Relaxed structures: P63/mcm Ti5Si3(10-10) on P4/nmm Ba2OTe(001)

2 cells of Ti5Si3(10-10) on 3 of Ba2OTe(001), with [0001] along [100]; the film is strained by +1.7% and −1.2% in the plane and −0.3% along its normal. The learned potential PET-MAD placed the film on the substrate, for up to three pairs of terminations. DFT then relaxed up to 6 Å on each side of the interface, with the rest of the substrate held and the rest of the film rigid, and the same atoms of each slab alone.

The interface (24 Ba, 12 O, 24 Si, 12 Te and 40 Ti atoms), relaxed in r2SCAN+rVV10:
112
Lattice="5.0417 0 0 0 15.1252 0 0 0 44.8" pbc="T T F"
Ba 0.003 2.524 7.298
Ba 0.003 7.565 7.298
Ba 0.003 12.607 7.298
Te 2.523 0.003 7.62
Te 2.523 5.045 7.62
Te 2.523 10.087 7.62
O 0.005 2.526 9.678
O 0.005 7.567 9.678
O 0.005 12.609 9.678
Ba 5.036 0 10.584
Ba 2.514 2.521 10.579
Ba 5.036 5.042 10.584
Ba 2.514 7.563 10.579
Ba 5.036 10.083 10.584
Ba 2.514 12.605 10.579
O 2.521 0 11.46
O 2.521 5.042 11.46
O 2.521 10.084 11.46
Te 0 2.521 13.545
Te 0 7.563 13.545
Te 0 12.604 13.545
Ba 2.521 0 13.899
Ba 2.521 5.042 13.899
Ba 2.521 10.084 13.899
Ba 0 2.521 17.213
Ba 0 7.563 17.213
Ba 0 12.604 17.213
Te 2.521 0 17.568
Te 2.521 5.042 17.568
Te 2.521 10.084 17.568
O 0 2.521 19.652
O 0 7.563 19.652
O 0 12.604 19.652
Ba 2.524 12.631 20.432
Ba 0.009 5.03 20.527
Ba 0.01 10.067 20.494
Ba 0.012 0.033 20.56
Ba 2.526 2.52 20.565
Ba 2.528 7.579 20.568
O 2.532 10.166 21.274
O 2.534 5.09 21.389
O 2.538 15.051 21.424
Te 0.026 2.476 23.379
Ba 2.566 10.267 23.743
Ba 2.559 0.032 23.905
Ba 2.525 4.879 23.892
Te 5.04 7.853 23.868
Te 0.057 12.487 24.145
Ti 0.102 2.474 26.328
Ti 2.656 7.876 26.433
Ti 0.101 9.834 26.42
Ti 2.621 0.386 26.735
Ti 1.374 12.757 26.819
Ti 3.871 12.759 26.816
Si 0.103 15.1 26.849
Si 2.626 2.917 27.043
Ti 1.38 5.196 27.07
Ti 3.905 5.2 27.058
Si 2.623 10.412 27.079
Si 0.13 7.422 27.338
Si 0.109 11.284 28.605
Si 0.113 3.675 28.701
Si 2.639 6.678 28.738
Si 2.629 14.132 28.74
Ti 1.369 1.385 28.963
Ti 3.892 1.386 28.959
Ti 1.382 8.988 28.985
Ti 3.89 8.988 28.979
Ti 0.109 13.738 29.413
Ti 2.63 11.744 29.525
Ti 2.635 4.238 29.585
Ti 0.117 6.081 29.665
Si 0.11 0.533 31.132
Si 2.633 2.189 31.142
Ti 0.113 10.845 31.134
Ti 0.113 3.2 31.172
Ti 2.635 7.123 31.191
Si 0.113 8.154 31.153
Si 2.636 9.785 31.157
Ti 2.632 14.628 31.181
Ti 2.636 4.239 32.754
Ti 0.11 6.092 32.759
Ti 2.636 11.801 32.754
Ti 0.11 13.655 32.759
Ti 1.374 1.384 33.291
Ti 3.893 1.385 33.291
Ti 1.374 8.947 33.291
Ti 3.893 8.947 33.291
Si 0.116 3.668 33.673
Si 2.633 6.661 33.671
Si 0.116 11.23 33.673
Si 2.633 14.224 33.671
Si 2.632 2.865 35.046
Si 0.113 7.467 35.048
Si 2.632 10.427 35.046
Si 0.113 15.029 35.048
Ti 1.373 5.166 35.42
Ti 3.893 5.166 35.416
Ti 1.373 12.729 35.42
Ti 3.893 12.728 35.416
Ti 2.634 0.435 35.985
Ti 0.112 2.333 35.986
Ti 2.634 7.998 35.985
Ti 0.112 9.896 35.986
Ti 2.628 3.383 37.472
Ti 0.113 6.955 37.473
Ti 2.628 10.945 37.472
Ti 0.113 14.517 37.473
Si 0.107 4.327 37.558
Si 2.636 6.009 37.557
Si 0.107 11.89 37.558
Si 2.636 13.572 37.557

The strained slab of P63/mcm Ti5Si3(10-10) alone (24 Si and 40 Ti atoms), relaxed in r2SCAN+rVV10:
64
Lattice="5.0417 0 0 0 15.1252 0 0 0 25.6" pbc="T T F"
Ti 2.64 0.361 7.278
Ti 0.118 2.423 7.278
Ti 2.641 7.923 7.278
Ti 0.119 9.985 7.279
Ti 1.38 5.173 7.716
Ti 3.901 5.173 7.719
Ti 1.38 12.735 7.718
Ti 3.901 12.735 7.718
Si 2.639 2.875 7.828
Si 0.12 7.471 7.83
Si 2.64 10.437 7.828
Si 0.119 15.033 7.83
Si 0.121 3.715 9.47
Si 2.639 6.63 9.47
Si 0.12 11.278 9.47
Si 2.64 14.193 9.47
Ti 1.38 1.391 9.716
Ti 3.901 1.392 9.715
Ti 1.38 8.954 9.716
Ti 3.901 8.954 9.715
Ti 2.641 4.208 10.304
Ti 0.119 6.137 10.306
Ti 2.64 11.771 10.304
Ti 0.119 13.7 10.306
Si 0.119 0.574 11.901
Si 2.641 2.21 11.9
Ti 0.12 3.241 11.928
Ti 2.64 7.105 11.927
Si 0.119 8.137 11.901
Si 2.641 9.772 11.9
Ti 0.12 10.804 11.928
Ti 2.64 14.668 11.927
Ti 2.643 4.247 13.508
Ti 0.117 6.101 13.513
Ti 2.643 11.81 13.508
Ti 0.117 13.663 13.513
Ti 1.38 1.393 14.044
Ti 3.9 1.393 14.044
Ti 1.38 8.955 14.044
Ti 3.9 8.956 14.044
Si 0.122 3.677 14.427
Si 2.64 6.67 14.425
Si 0.122 11.239 14.427
Si 2.64 14.233 14.425
Si 2.639 2.873 15.8
Si 0.119 7.475 15.801
Si 2.639 10.436 15.8
Si 0.119 15.038 15.801
Ti 1.38 5.175 16.173
Ti 3.9 5.175 16.17
Ti 1.38 12.738 16.173
Ti 3.9 12.737 16.17
Ti 2.64 0.444 16.739
Ti 0.119 2.342 16.739
Ti 2.64 8.007 16.739
Ti 0.119 9.904 16.739
Ti 2.635 3.392 18.226
Ti 0.119 6.963 18.227
Ti 2.635 10.954 18.226
Ti 0.119 14.526 18.227
Si 0.114 4.336 18.311
Si 2.643 6.018 18.311
Si 0.114 11.898 18.311
Si 2.643 13.58 18.311

The interface (24 Ba, 12 O, 24 Si, 12 Te and 40 Ti atoms), relaxed in r2SCAN+rVV10:
112
Lattice="5.0417 0 0 0 15.1252 0 0 0 44.8" pbc="T T F"
Ba 0.003 2.524 6.897
Ba 0.003 7.565 6.897
Ba 0.003 12.607 6.897
Te 2.523 0.003 7.218
Te 2.523 5.045 7.218
Te 2.523 10.087 7.218
O 0.005 2.526 9.277
O 0.005 7.567 9.277
O 0.005 12.609 9.277
Ba 5.036 0 10.183
Ba 2.514 2.521 10.178
Ba 5.036 5.042 10.183
Ba 2.514 7.563 10.178
Ba 5.036 10.083 10.183
Ba 2.514 12.605 10.178
O 2.521 0 11.059
O 2.521 5.042 11.059
O 2.521 10.084 11.059
Te 0 2.521 13.144
Te 0 7.563 13.144
Te 0 12.604 13.144
Ba 2.521 0 13.498
Ba 2.521 5.042 13.498
Ba 2.521 10.084 13.498
Ba 0 2.521 16.812
Ba 0 7.563 16.812
Ba 0 12.604 16.812
Te 2.521 0 17.166
Te 2.521 5.042 17.166
Te 2.521 10.084 17.166
O 0 2.521 19.251
O 0 7.563 19.251
O 0 12.604 19.251
Ba 2.519 2.5 20.092
Ba 5.038 5.088 20.129
Ba 2.519 7.583 20.112
Ba 5.038 10.089 20.129
Ba 2.519 12.605 20.186
Ba 5.038 15.066 20.229
O 2.516 4.93 21.024
O 2.517 10.101 20.988
O 2.514 0.099 21.18
Te 5.036 7.595 22.853
Te 5.035 12.564 23
Ba 2.517 10.048 23.426
Ba 2.514 5.273 23.464
Ba 2.511 14.96 23.685
Te 5.028 2.701 23.978
Si 5.014 7.951 26.457
Si 2.498 12.454 26.496
Si 5.018 0.281 26.567
Si 2.496 4.944 26.649
Ti 1.209 2.633 26.703
Ti 3.785 2.632 26.705
Ti 1.226 10.2 26.955
Ti 3.763 10.198 26.962
Ti 5.017 12.977 27.234
Ti 5.017 5.537 27.427
Ti 2.495 7.412 27.404
Ti 2.498 14.907 27.451
Si 2.495 1.84 28.943
Si 5.018 3.477 28.942
Ti 5.016 0.79 29.037
Ti 5.013 8.377 29.032
Si 2.491 9.368 29.04
Si 5.02 11.101 29.025
Ti 2.497 12.073 29.044
Ti 2.497 4.515 29.087
Ti 5.017 5.513 30.589
Ti 2.494 7.356 30.617
Ti 5.017 13.112 30.599
Ti 2.495 14.956 30.608
Ti 1.236 2.673 31.132
Ti 3.754 2.673 31.131
Ti 1.235 10.238 31.16
Ti 3.755 10.238 31.156
Si 5.015 0.385 31.534
Si 2.497 4.962 31.536
Si 5.015 7.948 31.534
Si 2.497 12.525 31.536
Si 2.495 1.18 32.914
Si 5.015 4.168 32.913
Si 2.495 8.743 32.914
Si 5.015 11.731 32.913
Ti 1.234 6.456 33.287
Ti 3.756 6.456 33.287
Ti 1.234 14.019 33.287
Ti 3.756 14.019 33.287
Ti 5.014 1.748 33.835
Ti 2.494 3.601 33.835
Ti 5.014 9.31 33.835
Ti 2.494 11.163 33.835
Ti 2.495 0.785 35.393
Ti 5.015 4.566 35.392
Si 2.495 5.617 35.429
Si 5.015 7.294 35.427
Ti 2.495 8.348 35.393
Ti 5.015 12.128 35.392
Si 2.495 13.18 35.429
Si 5.015 14.857 35.427
Ti 5.019 1.72 37.054
Ti 2.495 3.631 37.058
Ti 5.019 9.282 37.054
Ti 2.495 11.194 37.058
Ti 1.23 6.456 37.561
Ti 3.757 6.459 37.562
Ti 1.23 14.019 37.561
Ti 3.757 14.022 37.562
Si 2.493 1.176 37.919
Si 5.013 4.175 37.918
Si 2.493 8.739 37.919
Si 5.013 11.738 37.918

The strained slab of P63/mcm Ti5Si3(10-10) alone (24 Si and 40 Ti atoms), relaxed in r2SCAN+rVV10:
64
Lattice="5.0417 0 0 0 15.1252 0 0 0 25.6" pbc="T T F"
Si 5.014 0.379 7.084
Si 2.495 4.961 7.084
Si 5.015 7.942 7.084
Si 2.494 12.523 7.084
Ti 1.233 2.67 7.46
Ti 3.754 2.67 7.463
Ti 1.233 10.233 7.461
Ti 3.754 10.232 7.462
Ti 5.015 5.506 7.969
Ti 2.494 7.397 7.97
Ti 5.014 13.068 7.969
Ti 2.493 14.959 7.97
Ti 5.014 0.821 9.616
Si 2.492 1.824 9.582
Si 5.017 3.517 9.582
Ti 2.495 4.519 9.615
Ti 5.014 8.384 9.616
Si 2.493 9.386 9.583
Si 5.015 11.079 9.583
Ti 2.494 12.081 9.615
Ti 5.016 5.533 11.183
Ti 2.493 7.368 11.182
Ti 5.016 13.096 11.183
Ti 2.493 14.931 11.182
Ti 1.233 2.669 11.73
Ti 3.754 2.669 11.728
Ti 1.233 10.232 11.73
Ti 3.754 10.231 11.729
Si 5.013 0.38 12.112
Si 2.496 4.957 12.113
Si 5.013 7.943 12.112
Si 2.496 12.52 12.113
Si 2.494 1.175 13.492
Si 5.014 4.163 13.49
Si 2.494 8.738 13.492
Si 5.014 11.726 13.49
Ti 1.233 6.451 13.864
Ti 3.755 6.451 13.865
Ti 1.233 14.014 13.864
Ti 3.755 14.014 13.865
Ti 5.013 1.742 14.412
Ti 2.493 3.596 14.412
Ti 5.013 9.305 14.412
Ti 2.493 11.158 14.412
Ti 2.493 0.78 15.971
Ti 5.013 4.56 15.97
Si 2.493 5.612 16.006
Si 5.014 7.289 16.004
Ti 2.493 8.342 15.971
Ti 5.013 12.123 15.97
Si 2.493 13.175 16.006
Si 5.014 14.851 16.004
Ti 5.017 1.715 17.631
Ti 2.493 3.626 17.636
Ti 5.017 9.277 17.631
Ti 2.493 11.188 17.636
Ti 1.228 6.451 18.138
Ti 3.755 6.454 18.14
Ti 1.228 14.014 18.138
Ti 3.755 14.017 18.14
Si 2.491 1.171 18.497
Si 5.012 4.17 18.496
Si 2.491 8.734 18.497
Si 5.012 11.732 18.496

The interface (24 Ba, 12 O, 24 Si, 12 Te and 40 Ti atoms), relaxed in r2SCAN+rVV10:
112
Lattice="5.0417 0 0 0 15.1252 0 0 0 44.8" pbc="T T F"
Ba 0.003 2.524 7.227
Ba 0.003 7.565 7.227
Ba 0.003 12.607 7.227
Te 2.523 0.003 7.549
Te 2.523 5.045 7.549
Te 2.523 10.087 7.549
O 0.005 2.526 9.607
O 0.005 7.567 9.607
O 0.005 12.609 9.607
Ba 5.036 0 10.513
Ba 2.514 2.521 10.508
Ba 5.036 5.042 10.513
Ba 2.514 7.563 10.508
Ba 5.036 10.083 10.513
Ba 2.514 12.605 10.508
O 2.521 0 11.389
O 2.521 5.042 11.389
O 2.521 10.084 11.389
Te 0 2.521 13.474
Te 0 7.563 13.474
Te 0 12.604 13.474
Ba 2.521 0 13.828
Ba 2.521 5.042 13.828
Ba 2.521 10.084 13.828
Ba 0 2.521 17.142
Ba 0 7.563 17.142
Ba 0 12.604 17.142
Te 2.521 0 17.497
Te 2.521 5.042 17.497
Te 2.521 10.084 17.497
O 0 2.521 19.581
O 0 7.563 19.581
O 0 12.604 19.581
Ba 0.014 4.996 20.404
Ba 2.518 7.556 20.398
Ba 5.013 10.122 20.4
Ba 2.515 2.457 20.469
Ba 2.519 12.654 20.466
Ba 5.035 15.121 20.545
O 2.478 10.047 21.246
O 2.543 5.058 21.256
O 2.511 15.116 21.39
Te 0.17 2.431 23.413
Te 4.839 12.661 23.416
Ba 2.56 4.977 23.686
Ba 2.451 10.119 23.679
Ba 2.51 15.112 23.905
Te 5.029 7.548 24.107
Ti 0.89 2.274 26.448
Ti 4.081 12.772 26.452
Si 3.426 3.094 26.588
Si 1.545 11.941 26.591
Si 1.441 4.708 26.707
Ti 3.975 5.768 26.723
Ti 0.997 9.262 26.713
Si 3.531 10.333 26.709
Ti 3.688 0.983 28.133
Ti 1.282 14.053 28.133
Ti 1.254 6.62 28.308
Ti 3.718 8.416 28.307
Ti 4.974 3.76 28.69
Ti 5.037 11.277 28.691
Ti 2.455 3.75 28.858
Ti 2.515 11.287 28.86
Si 1.168 1.425 28.96
Si 3.802 13.611 28.962
Si 3.769 6.024 29.195
Si 1.201 9.013 29.191
Si 3.774 2.24 30.489
Si 1.177 5.223 30.535
Si 3.793 9.813 30.535
Si 1.195 12.796 30.489
Ti 2.485 15.081 30.789
Ti 5.006 15.081 30.825
Ti 2.485 7.519 30.902
Ti 5.006 7.519 30.928
Ti 1.229 2.776 31.39
Ti 3.74 12.26 31.39
Ti 3.728 4.64 31.462
Ti 1.242 10.395 31.461
Si 1.226 0.775 33.018
Ti 3.748 1.839 33.019
Ti 1.222 5.635 33.018
Si 3.744 6.698 33.019
Si 1.226 8.338 33.018
Ti 3.748 9.401 33.019
Ti 1.222 13.198 33.018
Si 3.744 14.261 33.019
Ti 1.225 2.793 34.597
Ti 3.745 4.676 34.593
Ti 1.225 10.355 34.597
Ti 3.745 12.239 34.593
Ti 2.485 7.519 35.187
Ti 5.007 7.517 35.188
Ti 2.485 15.081 35.187
Ti 5.007 15.08 35.188
Si 3.748 2.272 35.482
Si 1.226 5.199 35.481
Si 3.748 9.835 35.482
Si 1.226 12.762 35.481
Si 1.226 1.437 37.016
Si 3.745 6.033 37.009
Si 1.226 9 37.016
Si 3.745 13.595 37.009
Ti 2.484 3.736 37.235
Ti 5.006 3.737 37.237
Ti 2.484 11.299 37.235
Ti 5.006 11.299 37.237
Ti 3.747 0.957 37.661
Ti 1.223 6.515 37.661
Ti 3.747 8.52 37.661
Ti 1.223 14.078 37.661

The strained slab of P63/mcm Ti5Si3(10-10) alone (24 Si and 40 Ti atoms), relaxed in r2SCAN+rVV10:
64
Lattice="5.0417 0 0 0 15.1252 0 0 0 25.6" pbc="T T F"
Si 3.609 2.933 7.248
Si 1.353 4.531 7.248
Si 3.866 10.497 7.249
Si 1.096 12.092 7.249
Ti 1.12 1.908 7.34
Ti 3.842 5.555 7.34
Ti 1.316 9.468 7.341
Ti 3.646 13.121 7.341
Ti 3.703 0.91 8.841
Ti 1.259 6.554 8.841
Ti 3.778 8.474 8.841
Ti 1.183 14.115 8.84
Ti 2.481 3.731 9.446
Ti 5.002 3.732 9.358
Ti 2.481 11.294 9.363
Ti 5.002 11.295 9.444
Si 1.187 1.425 9.78
Si 3.775 6.038 9.78
Si 1.252 8.988 9.781
Si 3.709 13.601 9.78
Si 3.766 2.242 11.158
Si 1.197 5.221 11.157
Si 3.72 9.805 11.158
Si 1.243 12.784 11.157
Ti 2.488 7.501 11.533
Ti 5.008 7.525 11.534
Ti 2.474 15.088 11.533
Ti 4.995 15.063 11.534
Ti 1.227 2.805 12.09
Ti 3.735 4.659 12.089
Ti 1.216 10.367 12.09
Ti 3.747 12.222 12.089
Si 1.222 0.77 13.675
Ti 3.744 1.834 13.676
Ti 1.218 5.63 13.675
Si 3.74 6.693 13.676
Si 1.222 8.332 13.675
Ti 3.744 9.396 13.676
Ti 1.218 13.193 13.675
Si 3.74 14.256 13.676
Ti 1.221 2.788 15.254
Ti 3.741 4.671 15.251
Ti 1.221 10.35 15.254
Ti 3.741 12.234 15.251
Ti 2.481 7.514 15.844
Ti 5.003 7.512 15.845
Ti 2.481 15.076 15.844
Ti 5.003 15.075 15.845
Si 3.744 2.267 16.139
Si 1.222 5.194 16.138
Si 3.744 9.83 16.139
Si 1.222 12.757 16.138
Si 1.222 1.432 17.673
Si 3.741 6.027 17.666
Si 1.222 8.995 17.673
Si 3.741 13.59 17.666
Ti 2.48 3.731 17.892
Ti 5.002 3.732 17.894
Ti 2.48 11.294 17.892
Ti 5.002 11.294 17.894
Ti 3.743 0.952 18.318
Ti 1.219 6.51 18.318
Ti 3.743 8.514 18.318
Ti 1.219 14.073 18.318
